Relaxed point defects in Ge2Mg2AlP5 (P21)

Each is one defect in a periodic cell, named by the atoms that it adds and removes. Nearby atoms may have rearranged, and its site needn't be the most stable one. Unless it was free, the lattice is the bulk crystal's, which may come from another functional.

One Ge vacancy (Al8Ge15Mg16P40, charge -4), relaxed in r2SCAN:
79
Lattice="0.8936 6.4517 -7.9639 0.8936 -6.4517 -7.9639 -16.9477 0 -0.0624" pbc="T T T"
Mg -1.164 -0.069 -15.187
Mg -11.337 -0.025 -14.532
P -8.964 -0.873 -14.203
Mg -4.396 -0.049 -13.56
P -2.135 -0.936 -13.084
Mg -15.098 -0.091 -12.754
P -12.666 -0.876 -12.577
P -8.138 2.384 -12.193
Al -8.221 -0.013 -12.09
Al -5.926 -3.214 -11.876
Al -5.919 3.192 -11.878
P -6.063 -0.837 -11.741
P -1.706 2.085 -11.58
Mg 0.573 -3.082 -11.03
Mg 0.47 3.064 -11.031
P 0.324 -0.63 -10.824
P -11.905 -4.112 -10.67
P -11.909 2.336 -10.676
Ge -11.848 -0.021 -10.583
Mg -9.567 -3.225 -10.268
Mg -9.57 3.211 -10.272
P -9.62 -0.676 -10.235
P -5.291 -4.107 -9.738
P -2.991 -0.604 -9.654
Ge -5.146 -0.082 -9.689
P -5.345 2.314 -9.736
Mg -2.872 3.022 -9.6
Mg -2.923 -3.072 -9.485
Ge -15.421 -0.114 -9.067
P -15.551 -4.136 -8.906
P -15.503 2.272 -8.871
P -13.112 -0.707 -8.766
P -13.207 5.747 -8.827
Mg -13.223 -3.229 -8.697
Mg -13.221 3.214 -8.702
Al -8.705 -0.007 -8.105
P -8.711 -4.073 -8.014
P -6.544 -0.858 -7.953
P -8.711 2.395 -8.005
Al -6.46 3.238 -7.862
P -6.415 5.642 -7.908
Al -6.468 -3.241 -7.836
Mg -1.955 -0.1 -7.47
P -1.92 2.423 -7.257
P -1.988 -3.939 -7.237
P 0.43 -0.926 -7.097
P 0.366 5.556 -7.08
Ge 0.239 -3.26 -7.019
Ge 0.261 3.199 -7.048
P -12.154 -3.938 -6.489
Mg -12.205 -0.005 -6.535
P -12.155 2.534 -6.48
Ge -9.942 -3.244 -6.203
P -9.865 -0.883 -6.209
Ge -9.942 3.219 -6.197
P -5.47 -3.922 -5.787
Mg -5.558 -0.016 -5.75
P -5.529 2.513 -5.797
Ge -3.271 3.303 -5.528
Ge -3.228 -3.145 -5.36
P -3.21 -0.801 -5.398
P -15.748 -3.993 -5.056
P -15.752 2.508 -5.049
Mg -15.898 -0.027 -4.912
Ge -13.563 -3.246 -4.736
Ge -13.553 3.232 -4.724
P -13.542 -0.893 -4.598
P -9.027 2.388 -4.223
Al -9.128 -0.007 -4.114
P -6.966 -0.86 -3.781
P -2.582 2.32 -3.49
Ge -2.579 0.001 -3.313
P -0.385 -0.816 -2.935
Ge -12.729 -0.011 -2.621
P -10.496 -0.688 -2.248
Ge -6.07 -0.025 -1.786
P -3.896 -0.804 -1.536
Ge -16.38 -0.028 -1.021
Al -9.523 -0.013 -0.136

One Ge vacancy (Al8Ge15Mg16P40, charge -3, atomic moments summing to 0.5 μB), loosely relaxed in r2SCAN:
79
Lattice="0.8936 6.4517 -7.9639 0.8936 -6.4517 -7.9639 -16.9477 0 -0.0624" pbc="T T T"
Mg -1.165 -0.052 -15.092
Mg -11.339 -0.022 -14.536
P -8.968 -0.878 -14.231
Mg -4.476 -0.027 -13.625
P -2.239 -0.911 -12.931
Mg -15.064 -0.084 -12.725
P -12.645 -0.878 -12.567
P -8.147 2.386 -12.204
Al -8.257 -0.007 -12.118
Al -5.955 -3.229 -11.898
Al -5.934 3.194 -11.896
P -6.099 -0.845 -11.806
P -1.733 2.089 -11.55
Mg 0.602 -3.068 -11.005
Mg 0.476 3.031 -11.015
P 0.359 -0.613 -10.779
P -11.917 -4.116 -10.667
P -11.917 2.331 -10.664
Ge -11.84 -0.023 -10.569
Mg -9.58 -3.233 -10.276
Mg -9.578 3.211 -10.279
P -9.608 -0.684 -10.244
P -5.314 -4.118 -9.763
P -2.969 -0.718 -9.757
Ge -5.156 -0.066 -9.814
P -5.316 2.316 -9.765
Mg -2.874 3.118 -9.59
Mg -2.929 -3.208 -9.486
Ge -15.388 -0.101 -9.022
P -15.559 -4.134 -8.884
P -15.516 2.279 -8.84
P -13.227 5.748 -8.82
Mg -13.225 -3.235 -8.688
P -13.099 -0.712 -8.749
Mg -13.229 3.22 -8.694
Al -8.651 -0.005 -8.14
P -8.708 -4.07 -8.024
P -6.457 -0.851 -8.011
P -8.702 2.392 -8.021
Al -6.468 -3.239 -7.863
Al -6.455 3.217 -7.88
P -6.413 5.622 -7.943
Mg -1.912 -0.031 -7.52
P -2 -3.928 -7.195
P -1.96 2.498 -7.233
P 0.424 -0.919 -7.084
Ge 0.241 -3.255 -6.997
Ge 0.258 3.204 -7.012
P 0.357 5.555 -7.04
P -12.153 -3.937 -6.485
Mg -12.162 -0.008 -6.532
P -12.156 2.529 -6.483
Ge -9.94 -3.241 -6.216
P -9.81 -0.885 -6.242
Ge -9.944 3.214 -6.214
P -5.483 -3.904 -5.804
Mg -5.546 -0.026 -5.758
P -5.54 2.5 -5.799
P -3.187 -0.796 -5.415
Ge -3.313 3.289 -5.449
Ge -3.254 -3.138 -5.337
P -15.739 -3.991 -5.046
P -15.75 2.505 -5.026
Mg -15.885 -0.033 -4.893
Ge -13.551 -3.245 -4.726
Ge -13.545 3.231 -4.722
P -13.522 -0.892 -4.607
P -9.047 2.383 -4.235
Al -9.137 -0.009 -4.124
P -6.969 -0.862 -3.804
P -2.539 2.299 -3.475
Ge -2.551 -0.015 -3.313
P -0.373 -0.839 -2.916
Ge -12.744 -0.012 -2.618
P -10.506 -0.691 -2.256
Ge -6.081 -0.028 -1.812
P -3.896 -0.75 -1.511
Ge -16.399 -0.026 -0.995
Al -9.525 -0.013 -0.156

One interstitial P atom (Al8Ge16Mg16P41, charge +1), loosely relaxed in r2SCAN:
81
Lattice="0.8936 6.4517 -7.9639 0.8936 -6.4517 -7.9639 -16.9477 0 -0.0624" pbc="T T T"
Mg -11.341 -0.032 -14.537
P -8.97 -0.851 -14.192
Mg -4.733 0.043 -13.692
P -2.425 -0.874 -13.223
Mg -14.932 0.06 -12.834
P -12.631 -0.88 -12.55
P -8.177 2.405 -12.167
Al -8.307 0.023 -12.07
Al -6.054 -3.178 -11.905
Al -6.01 3.25 -11.844
P -6.113 -0.796 -11.749
P -1.722 2.386 -11.3
Ge -1.696 0.026 -11.199
Mg 0.666 -3.227 -11.047
Mg 0.644 3.173 -11.025
P 0.502 -0.716 -10.923
P -11.905 -4.097 -10.656
Ge -11.851 -0.006 -10.572
P -11.913 2.336 -10.634
Mg -9.582 -3.21 -10.25
P -9.638 -0.674 -10.2
Mg -9.598 3.25 -10.25
P -5.462 -4.038 -9.768
Ge -5.237 0.038 -9.765
Mg -3.124 -3.196 -9.724
P -5.316 2.408 -9.723
P -3.044 -0.698 -9.436
Mg -2.995 3.359 -9.398
Ge -15.444 -0.081 -8.972
P -15.517 -4.114 -8.868
P -15.533 2.248 -8.878
P -13.176 5.758 -8.865
P -13.201 -0.735 -8.801
Mg -13.165 -3.25 -8.656
Mg -13.219 3.24 -8.691
P -1.855 -5.082 -8.638
Al -8.694 0.028 -8.119
P -8.733 -4.039 -7.99
P -6.474 -0.785 -7.974
P -8.75 2.411 -8.007
P -6.492 5.638 -7.953
Al -6.548 3.246 -7.87
Al -6.546 -3.163 -7.85
Mg -1.975 0.128 -7.302
P -1.918 2.701 -7.222
P 0.294 -0.952 -7.119
Mg -1.705 5.597 -7.13
Ge 0.425 3.148 -6.961
P 0.737 5.446 -7.034
Ge 0.339 -3.304 -6.943
Mg -12.176 0.013 -6.589
P -1.691 -4.569 -6.519
P -12.118 -3.948 -6.466
P -12.165 2.544 -6.497
Ge -9.938 -3.21 -6.185
P -9.827 -0.862 -6.231
Ge -9.97 3.254 -6.211
P -5.576 -3.877 -5.776
P -5.587 2.547 -5.794
Mg -5.602 0.006 -5.723
Ge -3.387 3.238 -5.458
Ge -3.363 -3.267 -5.371
P -3.259 -0.907 -5.368
P -15.615 -3.907 -5.008
P -15.666 2.417 -5.008
Mg -15.811 -0.12 -4.942
Ge -13.42 -3.201 -4.697
Ge -13.487 3.238 -4.708
P -13.46 -0.875 -4.633
P -9.099 2.406 -4.242
Al -9.178 0.022 -4.116
P -6.985 -0.817 -3.778
P -2.53 2.366 -3.56
Ge -2.515 0.036 -3.393
P -0.38 -0.755 -2.937
Ge -12.717 0.025 -2.649
P -10.516 -0.66 -2.248
Ge -6.236 0.094 -1.788
P -3.912 -0.38 -1.452
Ge -16.295 0.009 -1.053
Al -9.601 0.028 -0.142

One interstitial P atom (Al8Ge16Mg16P41, charge +3), loosely relaxed in r2SCAN:
81
Lattice="0.8936 6.4517 -7.9639 0.8936 -6.4517 -7.9639 -16.9477 0 -0.0624" pbc="T T T"
Mg -1.156 -0.011 -15.27
Mg -11.055 -0.293 -14.319
P -8.737 -0.947 -14.2
Mg -4.674 -0.068 -13.692
P -2.329 -0.925 -13.258
Mg -14.981 0.01 -12.947
P -12.66 -0.84 -12.527
P -8.204 2.351 -12.24
Al -8.223 -0.03 -12.072
Al -5.954 -3.274 -11.881
Al -5.977 3.186 -11.903
P -6.076 -0.893 -11.751
P -1.713 2.297 -11.353
Ge -1.704 -0.029 -11.23
Mg 0.712 -3.198 -11.082
Mg 0.59 3.114 -11.034
P 0.534 -0.697 -10.917
P -11.831 -4.046 -10.728
Ge -11.844 0.06 -10.555
P -11.943 2.41 -10.634
Mg -9.484 -3.188 -10.334
Mg -9.562 3.204 -10.267
P -9.643 -0.66 -10.244
P -5.324 -4.16 -9.768
Ge -5.227 -0.048 -9.779
P -5.374 2.292 -9.779
P -3.033 -0.745 -9.472
Mg -2.995 -3.268 -9.416
Mg -3.024 3.164 -9.398
Ge -15.441 0.047 -9.005
P -15.512 2.386 -8.853
P -15.484 -4.249 -8.759
Mg -13.075 -3.053 -8.85
P -13.207 -0.604 -8.777
Mg -13.199 3.308 -8.614
Al -8.654 -0.033 -8.155
P -8.663 -4.105 -8.103
P -6.457 -0.883 -7.987
P -8.682 2.348 -8.029
P -6.409 5.565 -8
Al -6.442 -3.258 -7.879
Al -6.46 3.181 -7.863
P -14.041 -5.229 -7.302
Mg -1.996 -0.027 -7.297
P -1.983 -3.945 -7.167
P 0.375 -0.85 -7.142
P -1.981 2.483 -7.15
P 0.295 5.521 -7.142
Ge 0.195 -3.163 -6.975
Ge 0.227 3.187 -6.996
P -12.273 -4.057 -6.522
Mg -12.204 0.061 -6.53
P -12.094 2.599 -6.495
Ge -9.766 -3.24 -6.301
P -9.87 -0.919 -6.285
Ge -9.849 3.175 -6.211
P -5.527 -3.975 -5.793
P -5.485 2.506 -5.766
Mg -5.612 -0.027 -5.746
Ge -3.34 -3.249 -5.378
Ge -3.284 3.2 -5.358
P -3.284 -0.916 -5.342
P -15.726 -3.916 -5.09
P -15.668 2.527 -5.074
Mg -15.828 0.026 -4.986
Ge -13.482 3.28 -4.756
Ge -13.548 -3.19 -4.683
P -13.532 -0.859 -4.574
P -9.018 2.31 -4.253
Al -9.171 -0.068 -4.138
P -7.002 -0.898 -3.819
P -2.5 2.306 -3.358
Ge -2.652 -0.023 -3.317
P -0.451 -0.809 -3.132
Ge -12.676 0.094 -2.649
P -10.527 -0.708 -2.247
Ge -6.121 -0.051 -1.847
P -3.934 -0.756 -1.54
Ge -16.58 -0.212 -1.178
P -14.167 -0.411 -0.786
Al -9.488 -0.038 -0.199

One interstitial P atom (Al8Ge16Mg16P41, charge -1), relaxed in r2SCAN:
81
Lattice="0.8936 6.4517 -7.9639 0.8936 -6.4517 -7.9639 -16.9477 0 -0.0624" pbc="T T T"
Mg -1.003 -0.094 -15.21
Mg -11.326 -0.023 -14.527
P -8.952 -0.872 -14.191
Mg -4.611 0.037 -13.674
P -2.33 -0.972 -13.259
Mg -15.041 0.136 -13.077
P -12.704 -0.873 -12.594
Al -8.269 -0.01 -12.068
P -8.294 2.375 -12.12
Al -5.991 -3.225 -11.85
P -6.078 -0.838 -11.76
Al -6.169 3.238 -11.723
Mg 0.538 3.056 -11.474
P -1.861 2.312 -11.29
Mg 0.715 -3.229 -11.173
Ge -1.699 -0.02 -11.242
P 0.545 -0.704 -11.023
P -11.831 -4.09 -10.711
Ge -11.829 -0.026 -10.617
P -11.838 2.309 -10.569
Mg -9.529 -3.229 -10.258
P -9.611 -0.705 -10.206
Mg -9.58 3.247 -10.15
Ge -5.224 -0.014 -9.761
P -5.38 -4.112 -9.73
P -5.37 2.336 -9.674
P -3.031 -0.745 -9.47
Mg -3.034 -3.255 -9.426
Mg -3.017 3.172 -9.273
P -15.358 -4.196 -9.079
Ge -15.404 -0.01 -9.085
P -15.61 2.301 -9.102
P -13.175 -0.717 -8.836
P -13.147 5.716 -8.849
Mg -13.086 -3.244 -8.717
Mg -13.282 3.196 -8.738
Al -8.646 0 -8.117
P -8.708 -4.08 -8.011
P -6.442 -0.854 -7.963
P -8.671 2.388 -7.955
P -6.423 5.604 -7.924
Al -6.528 -3.235 -7.832
Al -6.467 3.211 -7.772
Mg -1.949 -0.154 -7.26
P 0.431 -0.973 -7.232
P 0.438 5.437 -7.218
P -2.796 -4.143 -7.095
Ge 0.765 -3.276 -7.084
P -1.927 2.396 -7.101
Ge 0.339 3.113 -7.109
Mg -12.143 0.002 -6.604
P -12.029 -3.933 -6.503
P -12.145 2.534 -6.537
Ge -9.871 -3.229 -6.2
P -9.789 -0.875 -6.228
Ge -9.951 3.23 -6.205
P -0.911 -4.393 -6.114
Mg -5.596 -0.027 -5.689
P -5.499 2.505 -5.705
P -5.866 -3.899 -5.638
P -3.285 -0.929 -5.276
Ge -3.265 3.147 -5.317
Ge -3.713 -3.231 -5.23
P -15.638 2.395 -5.163
P -15.282 -3.874 -5.085
Mg -15.764 -0.154 -5.019
Ge -13.486 3.234 -4.76
Ge -13.189 -3.189 -4.652
P -13.382 -0.865 -4.608
P -9.056 2.392 -4.235
Al -9.153 0.018 -4.1
P -6.997 -0.839 -3.734
Ge -2.542 -0.057 -3.259
P -2.505 2.282 -3.314
P -0.35 -0.847 -3.048
Ge -12.681 0.036 -2.619
P -10.482 -0.667 -2.226
Ge -6.096 -0.003 -1.766
P -3.894 -0.744 -1.484
Ge -16.281 -0.094 -1.134
Al -9.531 -0.009 -0.125

One interstitial P atom (Al8Ge16Mg16P41, charge -3), loosely relaxed in r2SCAN:
81
Lattice="0.8936 6.4517 -7.9639 0.8936 -6.4517 -7.9639 -16.9477 0 -0.0624" pbc="T T T"
Mg -1.046 -0.163 -15.316
Mg -11.348 -0.011 -14.54
P -8.956 -0.873 -14.25
Mg -4.644 0.015 -13.769
P -2.408 -0.976 -13.41
P -14.784 2.341 -12.899
P -12.603 -0.912 -12.593
Mg -15.007 -0.157 -12.542
Al -8.102 0.009 -12.216
P -8.154 2.396 -12.227
Al -5.993 -3.254 -11.876
Al -6.002 3.247 -11.872
P -5.979 -0.868 -11.842
Ge -1.73 -0.102 -11.366
P -1.682 2.266 -11.421
Mg 0.656 3.13 -10.959
Mg 0.617 -3.213 -10.942
Ge -11.506 0.045 -10.788
P 0.315 -0.765 -10.651
P -11.848 2.363 -10.7
P -12.018 -4.098 -10.55
P -9.349 -0.664 -10.378
Mg -9.558 3.247 -10.281
Mg -9.692 -3.178 -10.241
Ge -5.273 -0.025 -9.795
P -5.359 2.338 -9.753
P -5.312 -4.114 -9.742
P -3.096 -0.728 -9.557
Mg -2.929 -3.25 -9.413
Ge -14.637 0.185 -9.412
Mg -2.959 3.118 -9.437
P -12.328 -0.746 -8.902
P -15.619 -4.188 -8.763
P -15.494 2.364 -8.808
P -13.232 5.713 -8.766
Mg -13.184 3.198 -8.699
Mg -13.374 -3.021 -8.577
Al -8.734 -0.019 -8.156
P -8.742 -4.054 -8.024
P -6.508 -0.852 -7.998
P -8.747 2.375 -8.01
P -6.478 5.593 -7.999
Al -6.526 -3.233 -7.882
Al -6.526 3.194 -7.863
P -14.766 -1.055 -7.5
Mg -1.901 -0.011 -7.464
P -2.077 -4.106 -7.166
P -1.922 2.49 -7.184
Ge 0.332 3.229 -6.942
P 0.401 5.561 -6.911
Ge 0.142 -3.451 -6.813
P 0.139 -1.174 -6.781
Mg -12.304 -0.032 -6.556
P -12.161 -3.935 -6.502
P -12.155 2.493 -6.463
Ge -9.972 -3.198 -6.218
P -9.86 -0.853 -6.216
Ge -9.963 3.215 -6.197
P -5.573 -3.898 -5.779
Mg -5.569 -0.067 -5.757
P -5.563 2.474 -5.788
Ge -3.342 -3.258 -5.417
P -3.224 -0.911 -5.407
Ge -3.332 3.156 -5.445
P -15.718 2.484 -4.967
Mg -15.872 -0.055 -4.83
Ge -13.509 -3.204 -4.729
Ge -13.493 3.204 -4.672
P -13.521 -0.866 -4.551
P -9.094 2.397 -4.194
Al -9.176 0.007 -4.12
P -6.997 -0.829 -3.802
P -2.564 2.291 -3.435
Ge -2.555 -0.049 -3.344
P -0.399 -0.803 -2.849
Ge -12.785 0.003 -2.553
P -10.53 -0.667 -2.255
Ge -6.109 -0.023 -1.818
P -3.926 -0.789 -1.598
Ge -16.389 -0.046 -0.899
Al -9.577 0.002 -0.195

One interstitial P atom (Al8Ge16Mg16P41, charge +2, atomic moments summing to 0.5 μB), loosely relaxed in r2SCAN:
81
Lattice="0.8936 6.4517 -7.9639 0.8936 -6.4517 -7.9639 -16.9477 0 -0.0624" pbc="T T T"
Mg -1.164 -0.013 -15.265
Mg -11.063 -0.175 -14.371
P -8.762 -0.93 -14.177
Mg -4.692 -0.055 -13.678
P -2.349 -0.929 -13.263
Mg -14.928 0.016 -13.002
P -12.62 -0.85 -12.565
P -8.165 2.36 -12.167
Al -8.229 -0.015 -12.043
Al -5.974 3.187 -11.852
Al -5.967 -3.26 -11.846
P -6.076 -0.88 -11.729
P -1.692 2.298 -11.353
Ge -1.691 -0.03 -11.245
Mg 0.721 -3.192 -11.119
Mg 0.629 3.091 -11.07
P 0.556 -0.686 -10.959
P -11.857 -4.048 -10.739
P -11.943 2.397 -10.676
Ge -11.838 0.043 -10.575
Mg -9.516 -3.2 -10.26
P -9.638 -0.664 -10.213
Mg -9.569 3.209 -10.24
Ge -5.213 -0.034 -9.762
P -5.32 -4.147 -9.737
P -5.324 2.308 -9.735
P -3.019 -0.756 -9.485
Mg -2.986 -3.279 -9.415
Mg -2.984 3.173 -9.387
Ge -15.433 0.033 -9.026
P -15.518 2.371 -8.865
P -15.621 -4.273 -8.839
Mg -13.127 -3.105 -8.839
P -13.207 -0.635 -8.807
Mg -13.201 3.312 -8.65
Al -8.648 -0.021 -8.121
P -8.681 -4.082 -8.021
P -6.449 -0.881 -7.98
P -8.676 2.361 -8.002
P -6.417 5.575 -7.985
Al -6.465 -3.261 -7.853
Al -6.457 3.19 -7.847
P -14.082 -5.222 -7.453
Mg -1.997 -0.055 -7.3
P -2.002 -3.947 -7.15
P 0.376 -0.867 -7.162
P -2 2.451 -7.141
P 0.259 5.473 -7.137
Ge 0.183 -3.184 -6.988
Ge 0.21 3.149 -7.003
P -12.148 -3.991 -6.577
Mg -12.171 0.038 -6.563
P -12.088 2.581 -6.53
Ge -9.845 -3.234 -6.204
P -9.836 -0.889 -6.245
Ge -9.858 3.19 -6.188
P -5.536 -3.963 -5.761
Mg -5.626 -0.027 -5.733
P -5.509 2.508 -5.741
Ge -3.35 -3.249 -5.366
Ge -3.304 3.193 -5.356
P -3.296 -0.916 -5.341
P -15.685 -3.912 -5.123
P -15.654 2.504 -5.094
Mg -15.807 -0.005 -4.996
Ge -13.477 -3.201 -4.762
Ge -13.464 3.27 -4.787
P -13.502 -0.867 -4.606
P -9.037 2.34 -4.208
Al -9.164 -0.039 -4.114
P -6.998 -0.89 -3.794
P -2.493 2.31 -3.366
Ge -2.64 -0.023 -3.326
P -0.452 -0.834 -3.145
Ge -12.685 0.09 -2.666
P -10.53 -0.694 -2.229
Ge -6.121 -0.037 -1.829
P -3.927 -0.747 -1.542
Ge -16.627 -0.234 -1.167
P -14.189 -0.429 -0.826
Al -9.5 -0.008 -0.17

One interstitial P atom (Al8Ge16Mg16P41, charge -2, atomic moments summing to 0.5 μB), relaxed in r2SCAN:
81
Lattice="0.8936 6.4517 -7.9639 0.8936 -6.4517 -7.9639 -16.9477 0 -0.0624" pbc="T T T"
Mg -1.093 -0.205 -15.303
Mg -11.297 0.028 -14.596
P -8.932 -0.874 -14.248
Mg -4.641 -0.011 -13.742
P -2.384 -0.969 -13.332
P -14.746 2.328 -12.901
P -12.539 -0.904 -12.66
Mg -14.925 -0.177 -12.721
Al -8.155 -0.007 -12.172
P -8.165 2.384 -12.225
Al -5.987 -3.254 -11.872
Al -6.007 3.227 -11.871
P -6.012 -0.868 -11.816
P -1.648 2.273 -11.383
Ge -1.663 -0.081 -11.298
Mg 0.676 3.202 -11.036
Mg 0.661 -3.278 -10.939
P 0.476 -0.776 -10.766
Ge -11.559 0.085 -10.814
P -11.828 2.404 -10.749
P -12.027 -4.072 -10.547
Mg -9.662 -3.227 -10.262
P -9.435 -0.686 -10.326
Mg -9.536 3.278 -10.285
Ge -5.234 -0.032 -9.798
P -5.335 2.325 -9.755
P -5.309 -4.124 -9.749
P -3.052 -0.743 -9.526
Mg -2.934 -3.278 -9.386
Mg -2.953 3.122 -9.417
Ge -14.957 0.159 -9.233
P -12.695 -0.581 -9.023
P -15.495 2.396 -8.871
P -13.217 5.696 -8.781
P -15.615 -4.182 -8.736
Mg -13.138 3.165 -8.713
Mg -13.405 -2.964 -8.581
Al -8.679 -0.008 -8.154
P -8.716 -4.059 -8.027
P -6.469 -0.861 -7.999
P -8.718 2.383 -8.026
P -6.439 5.586 -7.995
Al -6.502 -3.245 -7.879
Al -6.494 3.192 -7.862
Mg -2.004 -0.009 -7.369
P -14.9 -1.039 -7.324
P -1.932 2.489 -7.156
P -2.111 -4.159 -7.137
Ge 0.322 3.206 -6.958
P 0.377 5.539 -6.995
Ge 0.102 -3.515 -6.791
P -0.007 -1.25 -6.674
Mg -12.288 -0.058 -6.609
P -12.15 -3.889 -6.548
P -12.13 2.474 -6.474
P -9.858 -0.856 -6.259
Ge -9.949 -3.203 -6.231
Ge -9.945 3.217 -6.218
P -5.575 -3.924 -5.767
P -5.54 2.483 -5.776
Mg -5.59 -0.059 -5.739
Ge -3.355 -3.292 -5.385
Ge -3.319 3.167 -5.395
P -3.269 -0.941 -5.348
P -15.686 2.497 -5.001
Mg -15.824 -0.028 -4.867
Ge -13.488 -3.159 -4.769
Ge -13.457 3.209 -4.694
P -13.48 -0.826 -4.551
P -9.081 2.397 -4.22
Al -9.191 0.012 -4.141
P -7.02 -0.847 -3.809
P -2.546 2.286 -3.403
Ge -2.543 -0.053 -3.319
P -0.354 -0.749 -2.881
Ge -12.753 0.021 -2.539
P -10.505 -0.644 -2.243
Ge -6.11 -0.03 -1.835
P -3.929 -0.796 -1.594
Ge -16.357 -0.038 -0.925
Al -9.534 0.002 -0.181

One interstitial Mg atom (Al8Ge16Mg17P40, charge +2), relaxed in r2SCAN:
81
Lattice="0.8936 6.4517 -7.9639 0.8936 -6.4517 -7.9639 -16.9477 0 -0.0624" pbc="T T T"
Mg -1.084 -0.017 -15.276
Mg -10.98 -0.17 -14.522
P -8.724 -0.955 -14.201
Mg -4.676 -0.049 -13.7
P -2.321 -0.906 -13.276
P -12.638 -0.791 -12.682
Mg -15.106 -0.141 -12.735
P -8.169 2.358 -12.208
Al -8.23 -0.019 -12.067
Al -5.965 -3.259 -11.871
Al -5.978 3.191 -11.879
P -6.072 -0.876 -11.749
P -1.673 2.323 -11.377
Ge -1.752 -0.002 -11.231
Mg 0.671 -3.258 -11.024
Mg 0.652 3.118 -11.048
P 0.423 -0.767 -10.794
P -11.895 -4.058 -10.723
P -11.908 2.39 -10.679
Ge -11.845 0.057 -10.648
Mg -9.541 -3.23 -10.299
P -9.657 -0.689 -10.26
Mg -9.546 3.216 -10.265
P -5.329 -4.139 -9.752
Ge -5.243 -0.03 -9.765
P -5.337 2.313 -9.757
P -3.052 -0.727 -9.461
Mg -2.991 -3.258 -9.429
Mg -2.992 3.183 -9.418
Ge -15.446 0.024 -8.957
P -13.204 -0.651 -8.875
P -15.509 2.358 -8.856
P -15.495 -4.155 -8.829
Mg -13.134 -3.143 -8.762
Mg -13.179 3.27 -8.696
Al -8.685 -0.044 -8.148
P -8.708 -4.093 -8.044
P -6.481 -0.879 -7.989
P -8.687 2.342 -8.027
P -6.412 5.578 -8.004
Al -6.485 -3.261 -7.87
Al -6.47 3.191 -7.867
Mg -1.965 0.015 -7.303
P -1.991 -3.948 -7.176
P -1.942 2.543 -7.168
P 0.384 -0.872 -7.086
P 0.419 5.603 -7.142
Ge 0.196 -3.195 -7.019
Ge 0.278 3.24 -7
Mg -14.371 -5.448 -6.845
Mg -12.187 0.022 -6.612
P -12.165 -3.963 -6.518
P -12.1 2.565 -6.529
P -9.865 -0.918 -6.266
Ge -9.901 -3.267 -6.235
Ge -9.867 3.165 -6.212
P -5.533 -3.955 -5.782
Mg -5.612 -0.023 -5.751
P -5.501 2.518 -5.772
Ge -3.343 -3.237 -5.4
P -3.27 -0.901 -5.357
Ge -3.297 3.213 -5.382
P -15.666 -4.003 -5.123
P -15.679 2.574 -5.065
Mg -15.817 0.059 -4.956
Ge -13.471 3.283 -4.796
Ge -13.464 -3.162 -4.722
P -13.514 -0.838 -4.633
P -9.031 2.33 -4.236
Al -9.164 -0.051 -4.143
P -6.988 -0.884 -3.812
P -2.531 2.308 -3.396
Ge -2.621 -0.023 -3.329
P -0.412 -0.796 -3.088
Ge -12.712 0.051 -2.652
P -10.528 -0.693 -2.264
Ge -6.11 -0.031 -1.842
P -3.912 -0.739 -1.545
Ge -16.419 -0.083 -1.197
P -14.123 -0.63 -0.864
Al -9.494 -0.019 -0.209

One interstitial Mg atom (Al8Ge16Mg17P40, charge +1, atomic moments summing to 0.5 μB), relaxed in r2SCAN:
81
Lattice="0.8936 6.4517 -7.9639 0.8936 -6.4517 -7.9639 -16.9477 0 -0.0624" pbc="T T T"
Mg -1.038 0.005 -15.29
Mg -10.914 -0.132 -14.52
P -8.674 -0.975 -14.173
Mg -4.673 -0.048 -13.701
P -2.313 -0.892 -13.296
Mg -15.093 -0.194 -12.773
P -12.601 -0.796 -12.699
P -8.174 2.36 -12.203
Al -8.222 -0.018 -12.047
Al -5.969 -3.245 -11.863
Al -5.983 3.191 -11.876
P -6.06 -0.862 -11.736
P -1.685 2.329 -11.379
Ge -1.744 0.002 -11.243
Mg 0.653 3.097 -11.074
Mg 0.655 -3.27 -10.992
P 0.43 -0.765 -10.803
P -11.908 -4.069 -10.712
P -11.908 2.378 -10.67
Ge -11.853 0.046 -10.648
Mg -9.562 -3.24 -10.287
P -9.66 -0.696 -10.254
Mg -9.558 3.217 -10.26
Ge -5.229 -0.024 -9.752
P -5.325 -4.128 -9.746
P -5.332 2.322 -9.749
P -3.04 -0.726 -9.465
Mg -2.974 -3.264 -9.422
Mg -2.985 3.206 -9.416
Ge -15.448 0.03 -8.954
P -13.21 -0.674 -8.879
P -15.499 2.365 -8.864
P -15.538 -4.167 -8.816
Mg -13.196 -3.171 -8.769
Mg -13.158 3.276 -8.673
P -13.108 5.805 -8.732
Al -8.694 -0.042 -8.15
P -8.716 -4.096 -8.034
P -6.492 -0.878 -7.993
P -8.689 2.342 -8.025
P -6.41 5.589 -8.007
Al -6.495 -3.263 -7.866
Al -6.478 3.203 -7.867
Mg -1.97 0.03 -7.297
P -1.974 -3.925 -7.165
P -1.94 2.556 -7.175
P 0.449 5.604 -7.199
P 0.379 -0.818 -7.063
Ge 0.219 -3.148 -7.004
Ge 0.29 3.26 -7.007
Mg -14.376 -5.502 -6.88
Mg -12.21 -0.012 -6.596
P -12.176 -3.964 -6.523
P -12.099 2.529 -6.51
P -9.864 -0.91 -6.26
Ge -9.922 -3.262 -6.23
Ge -9.873 3.154 -6.203
P -5.54 -3.956 -5.78
Mg -5.658 -0.003 -5.759
P -5.513 2.537 -5.772
Ge -3.348 -3.228 -5.41
P -3.339 -0.891 -5.399
Ge -3.299 3.224 -5.394
P -15.661 -4.028 -5.129
P -15.688 2.596 -5.052
Mg -15.828 0.079 -4.928
Ge -13.468 3.279 -4.786
Ge -13.479 -3.176 -4.717
P -13.531 -0.85 -4.604
P -9.031 2.33 -4.222
Al -9.163 -0.049 -4.134
P -6.991 -0.883 -3.807
Ge -2.647 -0.032 -3.376
P -2.546 2.303 -3.415
P -0.481 -0.844 -3.163
Ge -12.711 0.032 -2.612
P -10.516 -0.695 -2.266
Ge -6.104 -0.023 -1.841
P -3.908 -0.718 -1.552
Ge -16.357 -0.097 -1.297
Al -9.502 -0.026 -0.205
